Relaxed surfaces of Mg2TiB6 (Pbam)

Miller indices refer to the conventional cell with roughly a = 8.8 Å, b = 11.1 Å, c = 3.4 Å. A slab's termination, or an adsorbate's site, needn't be the most stable one. Unless it was free, the lattice is the bulk crystal's, which may come from another functional.

A (311) slab (120 B, 40 Mg and 20 Ti atoms), relaxed in r2SCAN:
180
Lattice="11.6999 0 0 -3.0488 13.3816 0 0 0 25.1292" pbc="T T F"
Mg 0.856 8.641 7.447
Ti -0.625 12.727 7.497
B 1.581 1.484 7.616
B -0.725 10.512 7.57
B 0.861 11.08 7.638
B 0.864 6.169 7.735
Ti 5.724 10.249 7.761
Mg 11.103 2.558 7.912
B 2.401 6.284 7.939
B 7.39 8.788 7.945
B 4.611 12.206 7.921
Mg 2.363 3.756 7.97
B 9.921 4.73 8.028
B 5.891 8.053 8.027
B 7.566 13.222 8.041
Mg 8.151 1.199 8.081
B 0.432 0.329 8.158
B 4.44 2.328 8.247
B 7.229 3.466 8.164
Mg 7.743 5.936 8.195
Ti -1.195 6.866 8.278
Mg 8.646 10.886 8.304
B 3.147 1.303 8.389
B -0.101 4.926 8.413
B -1.288 9.171 8.441
B 6.296 12.333 8.439
Mg 2.208 13.008 8.413
B 8.908 3.448 8.5
Ti 5.257 4.405 8.504
B 2.09 10.299 8.609
B 6.057 2.334 8.735
B 8.806 8.351 8.659
Mg 3.679 8.491 8.703
B 3.735 10.942 8.725
B 3.715 6.056 8.794
B 5.38 6.708 8.871
B -1.812 12.791 9.564
B 2.965 0.017 9.687
B 0.5 3.888 9.711
B -0.116 8.474 9.691
Ti 1.366 1.75 9.792
B 1.527 9.044 9.783
Mg -0.074 10.977 9.774
B 9.476 2.407 9.892
B 6.444 11.062 9.877
B 6.596 1.242 10.011
B 4.872 10.295 9.975
B 3.52 4.7 10.115
B 8.992 7.13 10.056
Ti 4.681 12.637 10.063
B 6.226 5.816 10.193
Mg 1.313 6.346 10.19
Mg 9.993 4.905 10.325
Mg 6.698 8.464 10.326
B 11.073 2.672 10.476
Mg 7.281 3.639 10.458
B 2.116 3.806 10.539
Mg 10.607 0.047 10.59
B -1.004 7.287 10.636
Ti 9.568 9.288 10.597
B 8.337 1.367 10.658
Mg 4.235 2.179 10.691
B -2.339 11.599 10.683
B 7.867 5.991 10.78
B 5.074 4.654 10.906
Ti 4.233 6.805 10.882
B 7.79 10.774 10.875
B 1.023 12.776 10.895
B 5.72 0.003 10.966
B 2.614 8.444 11.017
Mg 2.63 10.909 10.957
B 4.353 9.093 11.101
B 0.236 1.87 11.806
Mg 1.959 0.029 11.929
B 1.98 2.523 11.884
B -1.156 10.943 11.933
Ti 0.358 4.156 12
B -0.47 6.306 11.959
B 0.494 11.516 12.046
B 8.474 0.168 12.074
B 8.42 4.963 12.142
B 7.962 9.566 12.241
B 3.833 12.751 12.227
Ti 6.717 1.66 12.277
B 5.579 3.671 12.252
B 2.47 7.177 12.345
Mg 0.341 8.764 12.322
B 5.216 8.26 12.399
Mg 5.677 10.891 12.409
Mg 8.987 7.335 12.495
Mg 6.283 6.058 12.634
Mg 9.593 2.503 12.72
B 10.054 5.133 12.73
Mg 3.229 4.63 12.807
B 1.1 6.216 12.785
B 11.437 0.642 12.902
B 7.308 3.827 12.888
B -2.01 9.723 12.877
Ti 8.553 11.733 12.852
B 6.85 8.43 12.987
B 3.075 1.877 13.083
Ti 3.211 9.237 13.129
B 6.796 13.226 13.055
B 4.726 2.45 13.196
B 4.04 7.087 13.17
B 1.59 10.87 13.245
Mg 1.611 13.365 13.2
B 3.334 11.523 13.323
B -0.783 4.301 14.028
B 0.956 4.95 14.112
B 0.899 0.008 14.163
B 2.547 0.617 14.234
Mg 0.94 2.484 14.172
Ti -0.664 6.589 14.247
B -1.504 8.739 14.223
B 7.48 2.619 14.255
B 7.402 7.403 14.349
B 5.908 1.795 14.446
Mg -0.666 11.214 14.438
Ti 5.701 4.106 14.532
B 4.574 6.106 14.493
B 6.933 12.026 14.471
Mg 4.663 13.346 14.539
B 1.454 9.587 14.59
Mg 7.989 9.754 14.671
B 4.197 10.721 14.653
Mg 8.571 4.929 14.803
Mg 5.277 8.489 14.805
Mg 2.257 7.048 14.939
B 9.044 7.577 14.936
B 0.05 8.694 15.014
Ti 10.589 0.756 15.066
B 6.278 6.263 15.073
B 8.674 12.151 15.118
B 10.398 3.098 15.155
B 5.793 10.987 15.237
B 8.826 2.331 15.252
B 2.043 4.35 15.347
Ti 2.204 11.643 15.337
Mg 3.644 2.416 15.355
B 3.686 4.919 15.438
B 3.07 9.505 15.418
B 0.605 13.376 15.442
B 5.382 0.602 15.565
B 9.889 6.685 16.258
B -0.145 7.337 16.336
B -0.165 2.451 16.404
Mg -0.109 4.902 16.426
B -2.487 11.059 16.394
B 1.48 3.094 16.52
B 6.464 5.042 16.471
Ti -1.687 8.988 16.625
B 6.362 9.946 16.63
Mg 1.362 0.385 16.716
B 8.974 1.06 16.69
B 4.857 4.222 16.688
B 3.671 8.468 16.716
B 0.423 12.09 16.741
Mg 6.624 2.507 16.825
Ti 4.765 6.527 16.851
Mg 7.527 7.458 16.935
B -0.871 11.066 16.883
B 8.041 9.927 16.965
Mg 7.119 12.194 17.049
B 3.138 13.065 16.972
B 7.703 0.171 17.088
B 9.378 5.34 17.102
B 5.349 8.663 17.101
B 10.658 1.187 17.208
B 7.879 4.606 17.185
B 1.169 7.109 17.191
Mg 1.207 9.637 17.159
Mg 4.167 10.835 17.217
Ti 9.545 3.144 17.368
B 2.706 7.224 17.395
B 2.709 2.313 17.491
B 1.989 11.909 17.513
Ti 4.195 0.666 17.633
B 4.294 2.881 17.559
Mg 2.714 4.752 17.682

A (041) slab (120 B, 40 Mg and 20 Ti atoms), relaxed in r2SCAN:
180
Lattice="9.0195 0 0 0 17.7549 0 0 0 24.7233" pbc="T T F"
B 6.76 1.823 7.487
B 7.878 6.277 7.506
B 6.769 10.701 7.487
B 5.651 15.154 7.506
B 5.237 2.059 7.631
Ti 7.817 8.508 7.588
B 8.292 10.937 7.631
Ti 5.713 17.385 7.588
Mg 6.259 4.294 7.734
Mg 7.27 13.171 7.734
Mg 0.47 4.566 7.797
Mg 4.04 13.444 7.797
B 0.809 2.234 7.936
B 4.794 6.326 7.89
B 3.701 11.112 7.936
B 8.735 15.204 7.89
B 8.24 2.404 8.006
B 6.368 6.85 8.02
Mg 4.992 8.863 7.975
B 5.289 11.282 8.006
B 7.162 15.727 8.02
Mg 8.538 17.74 7.975
B 1.853 6.495 8.154
B 2.657 15.373 8.154
Ti 3.293 4.769 8.321
B 0.268 7.005 8.273
Ti 1.217 13.646 8.321
B 4.241 15.883 8.273
B 3.959 2.539 8.52
B 0.551 11.417 8.52
Mg 2.8 0.117 8.572
B 2.219 2.679 8.622
B 3.395 7.052 8.601
Mg 1.71 8.995 8.572
B 2.291 11.557 8.622
B 1.115 15.93 8.601
B 6.72 7.961 9.498
B 6.81 16.839 9.498
B 7.916 3.466 9.56
B 8.558 8.049 9.628
B 5.614 12.344 9.56
B 4.972 16.927 9.628
Ti 7.776 5.844 9.657
Ti 5.753 14.721 9.657
B 4.706 3.66 9.841
B 8.823 12.538 9.841
Mg 6.104 1.508 9.934
B 3.706 8.237 9.936
Mg 7.425 10.385 9.934
B 0.804 17.114 9.936
B 1.846 3.892 10.04
B 2.664 12.769 10.04
Mg 0.484 1.733 10.23
B 6.362 4.022 10.233
Mg 5.017 6.167 10.23
Mg 4.026 10.61 10.23
B 7.168 12.899 10.233
Mg 8.513 15.044 10.23
B 5.38 8.607 10.39
B 8.15 17.484 10.39
B 0.217 4.238 10.481
B 4.293 13.116 10.481
Mg 1.655 6.375 10.618
Mg 2.855 15.252 10.618
Ti 3.216 2.114 10.677
B 3.363 4.436 10.734
Ti 1.294 10.992 10.677
B 1.147 13.313 10.734
B 0.484 8.83 10.776
B 4.025 17.708 10.776
B 2.163 0.048 10.883
B 2.347 8.926 10.883
B 7.841 0.772 11.746
B 6.706 5.168 11.651
B 5.688 9.65 11.746
B 6.823 14.046 11.651
B 8.566 5.259 11.78
B 4.963 14.137 11.78
Ti 7.728 3.093 11.861
Ti 5.801 11.971 11.861
B 4.686 0.99 12.032
Mg 7.44 7.673 12.037
B 8.843 9.867 12.032
Mg 6.089 16.551 12.037
B 3.668 5.527 12.122
B 0.842 14.405 12.122
B 1.82 1.178 12.268
B 2.69 10.056 12.268
Mg 4.988 3.474 12.353
Mg 4.032 7.927 12.37
Mg 8.542 12.351 12.353
Mg 0.478 16.805 12.37
B 6.33 1.346 12.455
B 7.2 10.223 12.455
B 5.352 5.874 12.602
B 8.178 14.752 12.602
B 0.176 1.534 12.692
Mg 1.58 3.728 12.686
B 4.334 10.412 12.692
Mg 2.93 12.606 12.686
B 0.454 6.142 12.944
Ti 1.292 8.308 12.863
B 4.056 15.019 12.944
Ti 3.218 17.186 12.863
B 3.331 1.752 12.977
B 1.179 10.629 12.977
B 2.313 6.233 13.072
B 2.196 15.111 13.072
B 6.673 2.476 13.84
B 6.856 11.353 13.84
B 8.535 2.571 13.947
B 4.994 11.448 13.947
Ti 7.725 0.41 14.046
B 5.656 6.966 13.989
Ti 5.804 9.287 14.046
B 7.873 15.843 13.989
Mg 7.365 5.027 14.105
Mg 6.165 13.904 14.105
B 8.803 7.163 14.242
B 4.726 16.041 14.242
B 3.64 2.795 14.333
B 0.87 11.672 14.333
Mg 4.994 0.791 14.493
Mg 4.003 5.235 14.494
B 2.658 7.38 14.491
Mg 8.535 9.669 14.493
Mg 0.507 14.112 14.494
B 1.852 16.257 14.491
B 7.173 7.51 14.683
B 6.356 16.387 14.683
Mg 1.595 1.016 14.789
B 5.314 3.165 14.788
Mg 2.915 9.894 14.789
B 8.216 12.042 14.788
B 4.313 7.741 14.882
B 0.196 16.619 14.882
B 0.462 3.352 15.096
Ti 1.243 5.558 15.066
B 4.048 12.23 15.096
Ti 3.267 14.435 15.066
B 2.3 3.44 15.225
B 1.104 7.935 15.163
B 2.21 12.318 15.225
B 3.406 16.813 15.163
B 5.624 4.349 16.123
B 6.8 8.722 16.101
B 7.905 13.227 16.123
B 6.729 17.6 16.101
Mg 7.309 2.407 16.151
B 5.061 8.862 16.203
Mg 6.22 11.284 16.151
B 8.468 17.74 16.203
Ti 5.727 6.633 16.402
Ti 7.802 15.51 16.402
B 8.751 4.396 16.45
B 4.778 13.274 16.45
B 7.167 4.906 16.569
B 6.363 13.784 16.569
B 3.73 0.12 16.717
Mg 4.028 2.539 16.749
B 2.652 4.552 16.704
B 0.78 8.997 16.717
Mg 0.482 11.416 16.749
B 1.858 13.429 16.704
B 5.319 0.29 16.787
B 4.226 5.075 16.833
B 8.211 9.167 16.787
B 0.284 13.953 16.833
Mg 8.55 6.835 16.926
Mg 4.979 15.713 16.926
Mg 2.76 7.107 16.99
Mg 1.75 15.985 16.99
B 0.727 0.465 17.092
Ti 1.203 2.894 17.135
B 3.782 9.342 17.092
Ti 3.307 11.771 17.135
B 2.25 0.701 17.236
B 1.141 5.125 17.217
B 2.259 9.578 17.236
B 3.369 14.002 17.217

A (231) slab (120 B, 40 Mg and 20 Ti atoms), relaxed in r2SCAN:
180
Lattice="11.3539 0 0 -5.0706 13.8754 0 0 0 24.9608" pbc="T T F"
Mg 8.018 2.299 7.046
Ti 0.465 3.367 7.444
B 10.117 1.858 7.548
Mg 3.974 5.949 7.453
B 2.564 3.903 7.553
B 1.564 5.277 7.563
Ti 1.052 10.253 7.608
B 1.983 12.322 7.647
B 6.397 6.625 7.828
B -0.533 8.636 7.757
B 3.06 11.08 7.83
B 5.742 8.046 7.906
Mg 4.422 13.328 7.935
B 8.446 4.487 8.015
Mg 8.113 8.633 7.99
B -2.41 11.218 7.956
B 6.029 1.372 8.05
B -1.202 10.123 8.114
Mg -0.353 12.641 8.067
B 6.961 0.039 8.214
B -4.148 13.609 8.165
B 0.14 1.177 8.292
B 9.731 3.495 8.254
Ti 6.218 4.379 8.342
Mg -0.697 5.984 8.31
Mg 2.658 1.557 8.468
B 3.973 3.768 8.478
B 7.869 5.99 8.513
B 1.974 6.692 8.502
B 0.883 8.102 8.526
Ti 6.739 11.411 8.484
Mg 3.256 8.777 8.56
B -2.736 12.778 8.55
B 5.073 2.459 8.73
B 5.543 9.46 8.663
B 4.517 10.924 8.696
B 0.596 2.302 9.602
B -0.475 3.74 9.621
B -0.097 10.691 9.617
B 7.833 0.359 9.725
Ti 9.646 1.751 9.706
Mg 1.863 4.459 9.738
B 4.322 5.1 9.717
B 3.297 6.539 9.717
B 8.631 6.925 9.781
B 1.135 9.42 9.791
Ti -1.062 8.522 9.887
B 6.784 9.606 9.972
B 5.088 12.001 10.021
B -1.64 13.275 10.003
B 6.245 2.935 10.133
Mg 2.302 11.684 10.085
Mg 5.912 7.068 10.171
Mg 5.456 0.602 10.302
Mg -2.465 10.953 10.345
B 8.074 8.552 10.442
Mg 8.443 4.373 10.546
B -0.373 12.171 10.469
B 4.267 13.449 10.482
B 7.533 1.925 10.614
Mg -4.439 13.746 10.638
B 1.874 2.149 10.744
Ti 4.015 3.003 10.696
B 5.752 4.535 10.673
B -0.22 5.018 10.779
B -1.254 6.439 10.803
Mg 1.144 7.084 10.82
Ti 4.634 9.861 10.775
B 6.52 11.206 10.834
B 3.096 0.868 10.909
B 3.5 7.812 10.888
B 2.405 9.284 10.943
B 9.84 0.647 11.778
B -2.214 9.045 11.842
B 8.757 2.123 11.857
Mg -0.235 2.825 11.887
B 0.671 12.583 11.88
Ti 7.617 0.078 11.973
B 2.171 3.476 11.966
B 1.111 4.894 11.959
B 6.517 5.342 11.992
Ti 8.218 6.914 12.053
B -0.998 7.758 12.051
B 4.692 7.997 12.175
Mg 0.208 10.035 12.212
B -3.804 11.625 12.224
B 4.158 1.358 12.304
Mg 3.819 5.546 12.263
B 2.937 10.353 12.272
Mg 6.776 9.309 12.504
Mg -1.705 12.85 12.456
Mg 6.323 2.738 12.698
B 5.983 6.926 12.656
B -2.48 10.534 12.737
B 2.134 11.805 12.689
Mg 4.863 12.123 12.749
B 5.449 0.286 12.786
B 11.139 0.525 12.91
Ti 1.923 1.369 12.908
B 3.624 2.941 12.968
B 9.03 3.389 13.002
B 7.97 4.807 12.995
Ti 2.525 8.205 12.988
Mg -0.978 5.459 13.073
B 1.384 6.16 13.104
B 4.4 9.576 13.08
B -4.069 13.114 13.118
B 0.301 7.636 13.183
B 2.665 12.875 14.017
B 6.641 0.471 14.073
Mg 8.997 1.199 14.141
B 7.045 7.415 14.052
B -1.45 10.952 14.127
B 0.042 1.844 14.158
B -0.992 3.265 14.182
B 8.268 6.134 14.217
Ti 0.436 12.298 14.186
B 4.389 3.748 14.288
Ti 6.126 5.28 14.264
B 2.608 6.358 14.347
Mg -1.844 8.412 14.322
Mg 1.698 3.91 14.414
B 0.804 8.709 14.479
B 5.444 9.988 14.492
B -3.003 13.607 14.519
Mg -3.818 11.205 14.616
Mg 4.685 7.681 14.659
Mg 4.229 1.215 14.79
B 3.896 5.348 14.828
B -0.018 10.157 14.939
Mg 2.769 10.475 14.876
B 6.71 8.883 14.958
B -1.713 12.552 14.989
Ti 6.133 13.636 15.074
B 1.51 1.358 15.18
B 6.844 1.744 15.244
B 5.819 3.183 15.244
Mg 8.278 3.824 15.223
B 2.308 7.924 15.236
B 3.935 12.738 15.17
B -0.738 4.543 15.339
Ti 0.495 6.532 15.255
B 5.168 11.468 15.344
B -1.809 5.982 15.358
B 5.068 5.825 16.23
B 0.554 11.235 16.265
B -0.472 12.699 16.298
B 9.259 0.181 16.434
B 2.273 2.293 16.448
B 7.807 9.38 16.41
Mg 1.815 13.381 16.401
B 8.167 1.591 16.459
B 6.169 4.515 16.482
Mg 7.484 6.727 16.492
Ti -1.668 10.748 16.477
Ti 3.923 3.904 16.618
Mg -0.515 2.299 16.651
B 0.41 4.788 16.707
B -1.353 7.106 16.669
B 3.18 8.244 16.747
B -2.135 8.549 16.796
B 6.273 12.036 16.846
B 1.696 3.796 16.946
B 4.112 6.911 16.91
Mg 5.423 9.518 16.893
Mg 0.648 8.83 17.026
B -3.873 10.94 17.005
Mg -3.042 13.526 16.971
B 4.399 0.237 17.055
B 3.744 1.658 17.133
B 2.01 11.079 17.131
B 5.604 13.522 17.203
B 3.087 9.836 17.314
B 8.577 3.007 17.398
B 7.577 4.38 17.408
B 0.024 6.425 17.412
Ti 4.019 11.906 17.353
Mg 6.168 2.335 17.508
Ti -1.678 4.917 17.517
Mg 2.123 5.984 17.914

A (011) slab (96 B, 32 Mg and 16 Ti atoms), relaxed in r2SCAN:
144
Lattice="9.0195 0 0 0 11.6999 0 0 0 27.9503" pbc="T T F"
Ti 5.706 2.182 7.688
Mg 8.534 2.771 7.765
B 8.167 9.821 7.829
B 2.438 8.679 7.865
B 0.666 9.146 7.941
B 1.226 7.583 8.018
B 6.619 9.657 8.032
B 3.586 9.837 8.114
Mg 2.898 3.366 8.199
B 5.183 10.461 8.194
B 2.025 10.357 8.393
B 0.367 10.797 8.42
Mg 0.462 5.538 8.539
Mg 6.139 5.16 8.665
B 5.641 0.319 8.838
Ti 3.095 6.44 8.755
B 8.828 0.687 8.953
B 7.197 1.209 9.018
Ti 7.981 7.9 9.119
B 2.706 1.203 9.167
B 4.308 1.549 9.207
B 1.175 1.844 9.223
Mg 5.113 8.364 9.404
B 6.834 2.957 9.541
B 5.024 3.145 9.633
B 0.846 3.527 9.689
B 8.178 4.079 9.854
B 4.069 4.547 10.006
B 2.212 4.686 10.062
Mg 1.687 8.615 10.131
Mg 7.423 10.639 10.246
Mg 4.018 11.022 10.258
B 7.89 5.771 10.354
Ti 1.356 11.551 10.386
B 4.731 6.112 10.459
B 6.395 6.657 10.621
B 1.863 6.333 10.684
B 0.216 6.869 10.83
Ti 5.852 1.379 10.9
B 3.412 7.227 10.899
Mg 8.587 1.954 11.077
B 6.755 8.329 11.193
Mg 2.967 2.359 11.346
B 8.574 8.47 11.281
B 3.734 8.884 11.434
B 5.404 9.437 11.577
Mg 6.135 4.237 11.775
B 0.514 9.834 11.774
B 2.393 10.003 11.817
Mg 0.529 4.653 11.887
Ti 3.273 5.234 12.092
B 5.71 11.077 12.094
B 8.884 11.413 12.189
B 2.731 0.01 12.288
B 7.238 0.241 12.359
B 4.371 0.54 12.448
B 1.21 0.876 12.532
Ti 7.753 6.711 12.547
Mg 5.049 7.319 12.733
B 6.891 1.973 12.869
B 5.03 2.122 12.926
B 0.899 2.527 13.036
Mg 1.623 7.663 12.976
B 8.22 3.086 13.211
B 4.076 3.486 13.36
B 2.226 3.629 13.405
Mg 7.47 9.593 13.433
Mg 4.082 9.992 13.584
B 7.906 4.72 13.728
Ti 1.345 10.57 13.758
B 4.741 5.057 13.866
B 1.87 5.358 13.935
B 6.38 5.587 14.015
B 0.232 5.888 14.084
Ti 5.855 0.374 14.192
B 3.396 6.224 14.222
Mg 8.591 0.952 14.366
Mg 2.96 1.351 14.518
B 6.735 7.315 14.545
B 8.586 7.458 14.59
B 3.71 7.858 14.74
B 5.409 8.417 14.914
Mg 6.133 3.281 14.975
B 0.52 8.822 15.025
B 2.381 8.971 15.081
Mg 0.54 3.625 15.218
Ti 3.243 4.233 15.403
B 5.72 10.069 15.418
B 8.88 10.405 15.503
B 2.728 10.704 15.591
B 7.24 10.935 15.662
B 4.374 11.231 15.762
Ti 7.782 5.711 15.859
B 1.2 11.567 15.857
B 6.903 0.941 16.134
Mg 5.039 6.291 16.064
B 5.023 1.11 16.176
Mg 1.626 6.707 16.175
B 0.894 1.507 16.373
B 8.243 2.06 16.517
Mg 7.477 8.585 16.605
B 4.064 2.474 16.669
B 2.245 2.616 16.757
Mg 4.077 8.99 16.873
B 7.922 3.718 17.052
B 4.726 4.075 17.12
Ti 1.343 9.565 17.051
B 1.885 4.287 17.329
B 6.372 4.611 17.266
B 0.221 4.832 17.492
B 3.381 5.173 17.596
Ti 5.866 11.093 17.564
Mg 2.913 0.305 17.704
Mg 8.528 11.622 17.692
Mg 6.197 2.329 17.82
B 6.722 6.258 17.888
B 8.579 6.397 17.945
B 3.668 6.865 18.097
B 5.356 7.417 18.262
B 0.514 7.799 18.318
B 2.324 7.988 18.409
Mg 0.603 2.581 18.546
B 5.685 9.1 18.727
B 8.817 9.395 18.744
Ti 3.471 3.044 18.832
B 7.216 9.741 18.784
B 2.687 9.735 18.933
B 4.319 10.257 18.997
B 1.132 10.626 19.112
Ti 7.605 4.504 19.195
Mg 1.629 5.784 19.285
Mg 4.972 5.406 19.411
B 4.876 0.148 19.531
B 6.535 0.587 19.558
B 0.674 0.483 19.757
B 8.095 1.107 19.836
Mg 7.408 7.578 19.751
B 2.109 1.287 19.919
B 5.736 3.361 19.932
B 5.176 1.798 20.009
B 3.657 1.123 20.121
B 6.948 2.265 20.086
Mg 4.024 8.173 20.185
Ti 1.196 8.763 20.262

A (021) slab (96 B, 32 Mg and 16 Ti atoms), relaxed in r2SCAN:
144
Lattice="9.0195 0 0 0 13.1361 0 0 0 26.5641" pbc="T T F"
B 3.185 1.445 7.976
Mg 0.455 5.814 7.992
B 1.325 8.013 7.976
Mg 4.055 12.382 7.992
B 1.977 2.481 8.098
Mg 6.293 5.595 8.117
B 2.533 9.049 8.098
Mg 7.236 12.163 8.117
B 3.829 2.911 8.329
B 0.681 9.479 8.329
B 5.303 3.516 8.473
B 8.227 10.084 8.473
Ti 1.44 0.059 8.561
B 6.858 3.246 8.566
B 0.893 3.615 8.64
Ti 3.07 6.627 8.561
B 6.671 9.814 8.566
B 3.616 10.183 8.64
B 8.287 4.073 8.905
B 5.243 10.641 8.905
Ti 5.535 1.37 9.126
B 4.023 4.553 9.077
Ti 7.994 7.938 9.126
B 0.487 11.121 9.077
B 2.238 4.618 9.207
B 2.272 11.186 9.207
Mg 8.414 1.785 9.54
Mg 5.115 8.353 9.54
B 7.941 5.603 9.868
B 5.589 12.171 9.868
B 4.734 5.897 10.03
B 8.795 12.465 10.03
Mg 2.812 1.917 10.307
B 6.405 6.377 10.347
Mg 1.698 8.485 10.307
B 7.125 12.945 10.347
B 1.868 6.092 10.364
B 2.641 12.66 10.364
B 4.281 0.003 10.582
B 0.229 6.571 10.582
B 1.104 0.31 10.761
B 3.406 6.878 10.761
Mg 6.135 3.787 10.924
Mg 7.394 10.355 10.924
Mg 0.507 4.143 11.051
Mg 4.003 10.711 11.051
B 6.786 1.308 11.272
B 6.743 7.876 11.272
B 4.97 1.434 11.395
Ti 3.254 4.644 11.38
B 8.559 8.002 11.395
Ti 1.256 11.212 11.38
B 0.788 1.794 11.667
B 3.722 8.362 11.667
B 8.142 2.299 11.935
B 5.387 8.867 11.935
B 4.037 2.645 12.218
Ti 7.731 5.986 12.208
B 0.472 9.213 12.218
Ti 5.799 12.554 12.208
B 2.155 2.79 12.311
B 2.355 9.358 12.311
Mg 5.004 6.517 12.534
Mg 8.525 13.085 12.534
Mg 2.91 0.233 12.859
B 7.864 3.762 12.862
Mg 1.6 6.801 12.859
B 5.665 10.33 12.862
B 4.703 4.049 13.061
B 8.827 10.617 13.061
B 1.83 4.317 13.208
B 2.679 10.885 13.208
B 6.34 4.525 13.356
B 7.189 11.093 13.356
B 0.193 4.794 13.503
B 4.317 11.362 13.503
Mg 6.11 2.041 13.705
B 3.354 5.081 13.702
Mg 7.419 8.609 13.705
B 1.155 11.649 13.702
Mg 0.494 2.325 14.03
Mg 4.015 8.893 14.03
B 6.665 6.052 14.253
B 8.547 6.197 14.346
B 6.864 12.62 14.253
B 4.982 12.765 14.346
Ti 3.221 2.856 14.356
Ti 1.289 9.424 14.356
B 3.633 6.543 14.629
B 0.877 13.111 14.629
B 8.232 0.48 14.897
B 5.298 7.048 14.897
B 4.049 0.841 15.169
Ti 7.764 4.198 15.185
B 0.46 7.409 15.169
Ti 5.765 10.766 15.185
B 2.234 0.966 15.293
B 2.276 7.534 15.293
Mg 5.016 4.699 15.513
Mg 8.513 11.267 15.513
Mg 1.625 5.056 15.64
Mg 2.885 11.624 15.64
B 7.916 1.964 15.803
B 5.614 8.532 15.803
B 4.739 2.272 15.982
B 8.791 8.84 15.982
B 1.895 2.465 16.217
B 6.378 2.75 16.2
B 2.615 9.033 16.217
B 7.151 9.318 16.2
Mg 6.207 0.357 16.257
Mg 7.322 6.925 16.257
B 0.224 2.945 16.535
B 4.286 9.513 16.535
B 3.431 3.239 16.697
B 1.079 9.807 16.697
Mg 0.606 0.49 17.024
Mg 3.904 7.058 17.024
Ti 3.484 0.905 17.438
B 6.747 4.224 17.357
Ti 1.026 7.473 17.438
B 6.782 10.792 17.357
B 8.532 4.29 17.487
B 4.997 10.858 17.487
B 3.777 4.77 17.659
B 0.733 11.338 17.659
B 5.403 5.227 17.924
B 8.126 11.795 17.924
Ti 7.58 2.215 18.003
B 2.348 5.596 17.998
Ti 5.95 8.783 18.003
B 2.161 12.164 17.998
B 0.793 5.327 18.092
B 3.717 11.895 18.092
B 8.338 5.932 18.235
B 5.191 12.5 18.235
Mg 1.784 3.247 18.447
Mg 2.726 9.815 18.447
B 6.487 6.361 18.466
B 7.042 12.929 18.466
B 5.835 0.829 18.588
Mg 4.965 3.029 18.572
B 7.695 7.397 18.588
Mg 8.565 9.597 18.572

A (111) slab (96 B, 32 Mg and 16 Ti atoms), relaxed in r2SCAN with the first 52 atoms held:
144
Lattice="9.6562 0 0 1.2313 11.6349 0 0 0 26.9805" pbc="T T F"
B 5.634 8.808 11.23
B 2.184 1.342 11.549
Mg 4.482 4.834 11.547
B 3.449 0.034 11.675
Ti 8.401 0.016 11.719
Mg 6.737 2.277 11.708
B 9.846 4.646 11.707
B 7.99 7.121 11.682
B 7.371 8.771 11.911
Mg 3.438 7.998 12.044
B 9.518 6.425 12.089
B 2.804 2.861 12.233
B 1.927 4.316 12.303
B 4.869 0.752 12.446
Mg 2.524 10.814 12.491
B 8.247 10.04 12.625
B 4.541 2.531 12.828
Mg 7.65 4.9 12.827
Ti 5.986 7.161 12.816
B 6.397 0.055 12.854
B 1.282 7.143 12.861
Mg 0.249 2.343 12.988
B 2.547 5.834 12.987
B 9.984 10.003 13.305
B 1.568 8.761 13.441
Mg 5.693 10.077 13.54
B 5.781 3.511 13.604
Ti 2.957 1.087 13.704
B 7.661 1.096 13.657
B 4.075 6.208 13.702
B 9.081 0.077 13.928
Ti 10.198 5.198 13.927
B 7.375 2.775 14.026
B 5.495 5.189 13.974
Mg 8.694 7.843 14.09
B 3.163 9.159 14.19
B 4.403 7.917 14.325
B 0.953 0.451 14.643
Mg 3.25 3.942 14.642
Mg 5.505 1.386 14.803
B 8.615 3.755 14.802
B 6.759 6.23 14.777
B 3.449 10.777 14.77
Ti 8.401 10.76 14.814
B 6.14 7.88 15.005
Mg 2.207 7.106 15.139
B 8.287 5.533 15.184
B 1.572 1.97 15.328
B 0.696 3.424 15.398
B 4.869 11.495 15.541
Mg 1.293 9.922 15.586
B 7.016 9.149 15.72
B 8.864 5.639 7.377
Mg 6.939 0.23 7.569
Ti 5.214 2.742 7.55
B 7.955 8.559 7.622
B 0.582 2.933 7.701
B 10.021 4.563 7.687
B 8.029 6.928 7.736
Ti 2.808 6.825 7.778
B 1.841 1.89 7.961
B 7.029 9.794 8.106
Mg 1.566 9.565 8.173
B 6.04 11.001 8.163
B 3.378 2.202 8.498
Mg 7.995 3.211 8.483
B 9.284 7.965 8.489
B 4.661 0.919 8.625
Ti 9.642 0.977 8.596
B 1.436 5.489 8.707
Mg 5.785 5.655 8.654
Mg 4.657 8.934 8.835
B 8.723 9.587 8.763
B 1.087 7.29 9.021
B 4.083 3.761 9.111
B 3.174 5.204 9.246
Mg 2.532 0.09 9.339
B 6.115 1.665 9.371
B 9.535 10.906 9.479
B 5.805 3.419 9.657
B 2.547 8.023 9.743
B 7.621 0.938 9.785
Mg 8.907 5.762 9.788
Ti 7.191 8.009 9.804
B 3.788 6.741 9.858
Mg 1.511 3.252 10.002
B 1.579 10.92 10.198
B 2.851 9.675 10.31
B 8.875 1.979 10.548
B 7.051 4.384 10.482
Ti 4.198 1.997 10.611
B 5.304 7.115 10.594
Mg 6.936 10.98 10.553
B 0.66 0.968 10.809
Ti 1.789 6.112 10.832
B 8.596 3.657 10.921
B 6.724 6.065 10.883
Mg 9.945 8.73 11.076
B 4.397 10.056 11.076
Mg 6.411 4.011 15.895
Ti 4.737 6.246 15.948
B 6.401 10.818 15.929
Mg 8.635 1.469 16.018
B 3.287 1.635 15.96
B 9.706 6.257 15.961
B 1.325 4.949 16.076
B 8.737 9.105 16.396
B 9.958 7.871 16.568
Mg 4.424 9.112 16.564
Ti 1.747 0.196 16.721
B 6.406 0.218 16.714
B 4.499 2.621 16.771
B 2.825 5.324 16.855
Ti 9.006 4.32 16.972
B 9.058 10.794 17.042
B 4.236 4.304 17.113
Mg 7.382 6.981 17.075
B 6.073 1.892 17.169
B 3.152 7.026 17.431
B 1.849 8.242 17.406
Mg 2.076 3.082 17.599
B 10.59 11.132 17.691
B 7.343 2.883 17.843
B 5.525 5.319 17.914
B 2.129 9.882 17.875
Ti 7.139 9.885 17.916
Mg 4.284 0.487 18.011
B 4.887 7.048 18.08
Mg 0.917 6.222 18.241
B 7.033 4.611 18.288
B 0.129 1.02 18.448
B 8.921 2.378 18.51
Mg 9.636 9.054 18.722
B 3.565 10.471 18.701
B 5.762 8.345 18.756
B 5.05 9.93 18.788
Mg 7.365 0.639 18.923
B 2.159 11.285 18.892
Ti 3.661 5.532 18.989
Mg 5.252 3.167 19.091
B 8.207 3.689 19.139
B 8.458 5.31 19.076
B 7.438 8.18 19.219
B 8.082 6.776 19.466
